Tetragonal Nb7Pt from first principles

Nb7Pt was derived from Nb7Au (P4/mmm; itself a constructed crystal) by replacing Au by Pt.

We optimised the atoms and lattice with plane-wave r2SCAN in our DFT code, keeping the symmetry. For comparison we relaxed it with the hybrid HSE06 (our DFT code), PBEsol (our DFT code) and the machine-learned potential MACE-MPA-0.

Computing times, on virtual CPUs of a shared AMD EPYC server
Method | k-points | One run
r2SCAN (our DFT code) | 5×5×10 | 32 s on 1 CPU
r2SCAN (VASP) | 5×5×10 | not given
PBEsol (our DFT code) | 5×5×10 | 30 s on 1 CPU
r2SCAN+SOC (our DFT code) | 5×5×10 | 54 s on 1 CPU
HSE06 (our DFT code) | 4×4×8 | 68 s on 2 CPUs
MACE-MPA-0 | n/a | under 1 s on 1 CPU
One run is the wall time to compute the 8-atom cell from scratch, at fixed geometry with those k-points, plus any analysis of its bands, orbitals and charges, which differs between methods.

HSE06 tends to make a metal's bands too wide and its moments too large, so a GGA is often nearer to measurement. The density of states is a broadened average over interpolated bands, and can be 20% or more from the value at the Fermi level itself. A review of the runs doubts the density of states from r2SCAN (our DFT code), PBEsol (our DFT code) and r2SCAN+SOC (our DFT code), as the average over energy may be far from the value at the Fermi level itself, and can even change the other way.

Property | r2SCAN | HSE06 | PBEsol | MACE-MPA-0
Formation energy (eV/atom) | −0.240 | −0.270 | −0.217 | −0.193
Volume per atom (Å³) | 17.59 | 17.39 | 17.16 | 17.83
Bulk modulus (GPa) | n/a | 203 | 202 | 201
Density of states at E_F (states/eV per atom) | 0.71 | 0.56 | 0.75 | n/a
Shear modulus (GPa) | n/a | 76 | 71 | 49
Debye temperature from elasticity (K) | n/a | 355 | 341 | 287
Highest phonon at Γ (cm⁻¹) | 246 | 250 | 249 | 216

It has no band gap in r2SCAN, and the states at the Fermi level are mainly Nb d. It has none in HSE06 either. The tight-binding model GFN1-xTB disagrees on the bulk modulus, giving 109 GPa.

At 0 K, r2SCAN finds no imaginary vibration at the zone centre, though MACE-MPA-0 finds it unstable, with imaginary vibration in a supercell of 16 atoms (down to 55i cm⁻¹).

{"space_group": "P4/mmm (No. 123)", "abc_angstrom": [6.503, 6.503, 3.328], "angles": [90, 90, 90], "sites": [["Nb", "1a", 0, 0, 0], ["Nb", "2f", 0, 0.5, 0], ["Nb", "4k", 0.2488, 0.2488, 0.5], ["Pt", "1c", 0.5, 0.5, 0]]}